Relaxed structures: Sr2Bi2O2Te3

One point defect at a time was put into Sr2Bi2O2Te3: O vacancy; Te-on-Bi antisite; He interstitial. The perfect cell has 27 atoms. Its lattice was held, and the atoms relaxed.

Sr2Bi2O2Te3 (C2/m), relaxed in r2SCAN:
{"group": "C2/m", "cell": {"a": 14.433, "b": 4.297, "c": 9.746, "beta": 121.52}, "sites": [["Bi", "4i", 0.1894, 0.5, 0.1419], ["O", "4i", 0.1883, 0.5, 0.3583], ["Sr", "4i", 0.1225, 0, 0.4096], ["Te", "2a", 0, 0, 0], ["Te", "4i", 0.1301, 0.5, 0.7207]]}

Sr2Bi2O2Te3 (C2/m), relaxed in r2SCAN+D3(BJ):
{"group": "C2/m", "cell": {"a": 14.219, "b": 4.272, "c": 9.65, "beta": 121.18}, "sites": [["Bi", "4i", 0.19, 0.5, 0.1404], ["O", "4i", 0.1882, 0.5, 0.3581], ["Sr", "4i", 0.1211, 0, 0.4097], ["Te", "2a", 0, 0, 0], ["Te", "4i", 0.1273, 0.5, 0.7205]]}

A neutral O vacancy in Sr2Bi2O2Te3 (C2/m), 27-atom cell, relaxed in r2SCAN:
26
Lattice="-7.2167 -6.4462 0.0133 -7.2167 6.4462 0.0133 5.0795 0 -8.3173" pbc="T T T"
Bi -7.394 -2.149 -7.148
Bi -0.098 -0.049 -7.088
Bi -7.315 2.198 -7.075
Te -5.439 -4.273 -5.986
Te -5.439 -0.024 -5.986
Te -5.522 4.297 -5.675
O -8.488 -2.149 -5.328
O -1.229 -0.022 -5.285
O -8.446 2.171 -5.272
Sr -2.53 -2.149 -4.981
Sr -9.696 -0.002 -4.904
Sr -2.479 2.151 -4.918
Sr -6.92 -2.149 -3.416
Sr 0.39 0.195 -3.397
Sr -6.826 1.953 -3.384
O -8.137 -0.047 -2.965
O -0.92 2.195 -2.978
Te -3.89 -4.318 -2.38
Te -3.89 0.021 -2.38
Te -3.947 4.297 -2.247
Bi -1.912 -2.149 -1.352
Bi -9.258 0.004 -1.156
Bi -2.041 2.145 -1.17
Te -7.196 -6.419 -0.004
Te -7.194 -2.149 0.011
Te -7.196 2.121 -0.004

A neutral O vacancy in Sr2Bi2O2Te3 (C2/m), 27-atom cell, relaxed in PBEsol:
26
Lattice="-7.1151 -6.3699 -0.0042 -7.1151 6.3699 -0.0042 4.9881 0 -8.1633" pbc="T T T"
Bi -7.285 -2.123 -7.087
Bi -0.087 -0.053 -7.012
Bi -7.202 2.176 -7.016
Te -5.326 -4.219 -5.919
Te -5.326 -0.028 -5.919
Te -5.409 4.247 -5.601
O -8.387 -2.123 -5.252
O -1.227 -0.027 -5.189
O -8.342 2.151 -5.193
Sr -2.496 -2.123 -4.888
Sr -9.571 -0.001 -4.835
Sr -2.455 2.125 -4.83
Sr -6.824 -2.123 -3.384
Sr 0.378 0.188 -3.346
Sr -6.737 1.935 -3.35
O -8.024 -0.048 -2.94
O -0.909 2.171 -2.936
Te -3.892 -4.26 -2.315
Te -3.892 0.013 -2.315
Te -3.964 4.247 -2.224
Bi -1.892 -2.123 -1.312
Bi -9.154 -0.003 -1.115
Bi -2.039 2.126 -1.111
Te -7.105 -6.34 -0.022
Te -7.096 -2.123 -0.009
Te -7.105 2.093 -0.022

A neutral O vacancy in Sr2Bi2O2Te3 (C2/m), 27-atom cell, relaxed in r2SCAN+D3(BJ):
26
Lattice="-7.1093 -6.4074 0.0032 -7.1093 6.4074 0.0032 4.9924 0 -8.258" pbc="T T T"
Bi -7.278 -2.136 -7.123
Bi -0.087 -0.051 -7.062
Bi -7.196 2.187 -7.059
Te -5.33 -4.248 -5.958
Te -5.33 -0.023 -5.958
Te -5.407 4.272 -5.659
O -8.367 -2.136 -5.304
O -1.215 -0.026 -5.258
O -8.324 2.162 -5.254
Sr -2.516 -2.136 -4.95
Sr -9.575 -0.001 -4.884
Sr -2.465 2.137 -4.887
Sr -6.798 -2.136 -3.401
Sr 0.394 0.181 -3.373
Sr -6.715 1.955 -3.37
O -8.019 -0.043 -2.953
O -0.91 2.179 -2.957
Te -3.873 -4.287 -2.366
Te -3.873 0.015 -2.366
Te -3.937 4.272 -2.249
Bi -1.893 -2.136 -1.341
Bi -9.139 0.002 -1.147
Bi -2.03 2.134 -1.15
Te -7.097 -6.38 -0.008
Te -7.089 -2.136 -0.002
Te -7.097 2.108 -0.008

A neutral Te-on-Bi antisite in Sr2Bi2O2Te3 (C2/m), 27-atom cell, relaxed in r2SCAN:
27
Lattice="-7.2167 -6.4462 0.0133 -7.2167 6.4462 0.0133 5.0795 0 -8.3173" pbc="T T T"
Te -2.16 -2.149 -8.294
Bi -7.307 -2.149 -7.107
Bi -0.138 -0.007 -7.14
Bi -7.355 2.155 -7.127
Te -5.433 -4.328 -5.936
Te -5.433 0.031 -5.936
Te -5.411 4.297 -5.944
O -8.443 -2.149 -5.319
O -1.239 -0.024 -5.322
O -8.455 2.173 -5.309
Sr -2.492 -2.149 -4.903
Sr -9.664 0.001 -4.903
Sr -2.447 2.147 -4.917
Sr -6.913 -2.149 -3.379
Sr 0.322 0.039 -3.414
Sr -6.895 2.11 -3.401
O -8.122 0.002 -2.96
O -0.905 2.147 -2.974
O -0.962 -2.149 -2.865
Te -3.92 -4.297 -2.379
Te -3.92 0 -2.379
Te -3.912 4.297 -2.318
Te -1.933 -2.149 -1.17
Bi -9.255 0.025 -1.172
Bi -2.038 2.124 -1.186
Te -7.195 2.174 -0.006
Te -7.195 6.421 -0.006

A neutral Te-on-Bi antisite in Sr2Bi2O2Te3 (C2/m), 27-atom cell, relaxed in PBEsol:
27
Lattice="-7.1151 -6.3699 -0.0042 -7.1151 6.3699 -0.0042 4.9881 0 -8.1633" pbc="T T T"
Te -2.158 -2.123 -8.158
Bi -0.13 0.004 -7.068
Bi -7.246 2.12 -7.072
Bi -7.186 -2.123 -7.048
Te -5.286 4.247 -5.95
Te -5.315 -4.288 -5.844
Te -5.315 0.042 -5.844
O -8.334 -2.123 -5.247
O -1.235 -0.028 -5.231
O -8.35 2.152 -5.235
Sr -2.47 -2.123 -4.817
Sr -9.532 0.001 -4.832
Sr -2.417 2.122 -4.828
Sr 0.307 0.027 -3.357
Sr -6.809 2.097 -3.361
Sr -6.818 -2.123 -3.343
O -8.004 0.007 -2.927
O -0.888 2.116 -2.923
O -0.966 -2.123 -2.817
Te -3.917 -4.225 -2.321
Te -3.917 -0.022 -2.321
Te -3.917 4.247 -2.303
Te -1.962 -2.123 -1.107
Bi -9.144 0.024 -1.124
Bi -2.029 2.1 -1.12
Te -7.112 2.165 -0.021
Te -7.112 6.328 -0.021

A neutral Te-on-Bi antisite in Sr2Bi2O2Te3 (C2/m), 27-atom cell, relaxed in r2SCAN+D3(BJ):
27
Lattice="-7.1093 -6.4074 0.0032 -7.1093 6.4074 0.0032 4.9924 0 -8.258" pbc="T T T"
Te -2.145 -2.136 -8.246
Bi -7.19 -2.136 -7.088
Bi -0.129 -0.008 -7.112
Bi -7.238 2.144 -7.109
Te -5.323 -4.306 -5.907
Te -5.323 0.034 -5.907
Te -5.297 4.272 -5.923
O -8.321 -2.136 -5.3
O -1.226 -0.028 -5.294
O -8.335 2.164 -5.291
Sr -2.483 -2.136 -4.875
Sr -9.542 0.003 -4.885
Sr -2.432 2.133 -4.889
Sr -6.794 -2.136 -3.367
Sr 0.33 0.031 -3.391
Sr -6.779 2.104 -3.388
O -0.894 2.132 -2.953
O -8.003 0.004 -2.95
O -0.96 -2.136 -2.841
Te -3.901 -4.265 -2.366
Te -3.901 -0.006 -2.366
Te -3.896 4.272 -2.319
Bi -9.135 0.026 -1.164
Bi -2.026 2.11 -1.167
Te -1.927 -2.136 -1.143
Te -7.09 2.16 -0.015
Te -7.09 6.383 -0.015

A neutral He interstitial in Sr2Bi2O2Te3 (C2/m), 27-atom cell, relaxed in r2SCAN:
28
Lattice="-7.2167 -6.4462 0.0133 -7.2167 6.4462 0.0133 5.0795 0 -8.3173" pbc="T T T"
He -4.796 2.149 -7.76
Bi -7.315 -2.148 -7.106
Bi -0.098 -0.001 -7.12
Bi -7.406 2.149 -7.071
Te -5.42 -4.297 -5.989
Te -5.464 -0.021 -5.839
Te -5.464 4.319 -5.839
O -8.463 -2.167 -5.324
O -1.246 0.018 -5.337
O -8.526 2.149 -5.3
Sr -2.477 -2.118 -4.905
Sr -9.694 -0.031 -4.892
Sr -2.451 2.149 -4.921
Sr -6.904 -2.161 -3.4
Sr 0.312 0.013 -3.413
Sr -6.929 2.149 -3.409
O -0.899 -2.13 -2.987
O -8.116 -0.019 -2.974
O -0.902 2.149 -2.98
Te -3.901 -4.297 -2.361
Te -3.89 -0.012 -2.274
Te -3.89 4.31 -2.274
Bi -1.999 -2.14 -1.199
Bi -9.216 -0.008 -1.186
Bi -1.994 2.149 -1.166
Te -7.056 2.149 -0.054
Te -7.197 -2.147 0.012
Te -14.414 -0.002 0.026

A neutral He interstitial in Sr2Bi2O2Te3 (C2/m), 27-atom cell, relaxed in PBEsol:
28
Lattice="-7.1151 -6.3699 -0.0042 -7.1151 6.3699 -0.0042 4.9881 0 -8.1633" pbc="T T T"
He -4.717 2.123 -7.612
Bi -7.206 -2.117 -7.047
Bi -0.091 -0.006 -7.042
Bi -7.305 2.123 -7.009
Te -5.307 -4.247 -5.924
Te -5.354 -0.028 -5.767
Te -5.354 4.275 -5.767
O -8.364 -2.138 -5.249
O -1.249 0.015 -5.245
O -8.432 2.123 -5.223
Sr -2.459 -2.092 -4.817
Sr -9.574 -0.032 -4.821
Sr -2.428 2.123 -4.841
Sr -6.813 -2.137 -3.368
Sr 0.302 0.014 -3.364
Sr -6.834 2.123 -3.381
O -0.886 -2.106 -2.944
O -8.001 -0.017 -2.948
O -0.892 2.123 -2.941
Te -3.907 -4.247 -2.295
Te -3.896 -0.012 -2.232
Te -3.896 4.258 -2.232
Bi -1.99 -2.115 -1.141
Bi -9.105 -0.009 -1.145
Bi -1.996 2.123 -1.112
Te -6.955 2.123 -0.083
Te -7.099 -2.121 -0.006
Te -14.214 -0.002 -0.01

A neutral He interstitial in Sr2Bi2O2Te3 (C2/m), 27-atom cell, relaxed in r2SCAN+D3(BJ):
28
Lattice="-7.1093 -6.4074 0.0032 -7.1093 6.4074 0.0032 4.9924 0 -8.258" pbc="T T T"
Te -2.104 -2.133 -8.253
Te -9.214 -0.003 -8.25
He -4.737 2.136 -7.729
Bi -7.198 -2.131 -7.084
Bi -0.088 -0.004 -7.088
Bi -7.3 2.136 -7.049
Te -5.31 -4.272 -5.961
Te -5.351 -0.019 -5.817
Te -5.351 4.29 -5.817
O -8.342 -2.151 -5.303
O -1.232 0.015 -5.306
O -8.41 2.136 -5.275
Sr -2.467 -2.105 -4.872
Sr -9.576 -0.031 -4.869
Sr -2.438 2.136 -4.896
Sr -6.783 -2.149 -3.386
Sr 0.326 0.013 -3.39
Sr -6.805 2.136 -3.397
O -0.887 -2.118 -2.965
O -7.996 -0.018 -2.961
O -0.892 2.136 -2.961
Te -3.89 -4.272 -2.345
Te -3.876 -0.014 -2.271
Te -3.876 4.285 -2.271
Bi -1.985 -2.129 -1.179
Bi -9.095 -0.007 -1.176
Bi -1.987 2.136 -1.151
Te -6.948 2.136 -0.065
